Relaxed structures: P-3m1 La2O3(0001) on Fd-3m Si(111)

1 cell of La2O3(0001) on 1 of Si(111), with [1-210] along [10-1]; the film is strained by −2.1% and −2.1% in the plane and +2.8% along its normal. The learned potential PET-MAD placed the film on the substrate, for up to three pairs of terminations. DFT then relaxed up to 6 Å on each side of the interface, with the rest of the substrate held and the rest of the film rigid, and the same atoms of each slab alone.

The strained slab of P-3m1 La2O3(0001) alone (6 La and 9 O atoms), relaxed in r2SCAN+rVV10:
15
Lattice="3.8403 0 0 -1.9202 3.3258 0 0 0 30.24" pbc="T T F"
O 0.001 2.22 6.651
La 1.921 1.111 7.317
O 0.002 0.003 8.866
La 0.001 2.22 10.401
O 1.921 1.111 11.098
O 0.001 2.22 12.886
La 1.921 1.111 13.579
O 0.001 0.003 15.121
La 0.001 2.22 16.662
O 1.921 1.111 17.353
O 0.001 2.222 19.122
La 1.921 1.109 19.828
O -0.003 0.01 21.364
La 0.003 2.217 22.931
O 1.922 1.11 23.612
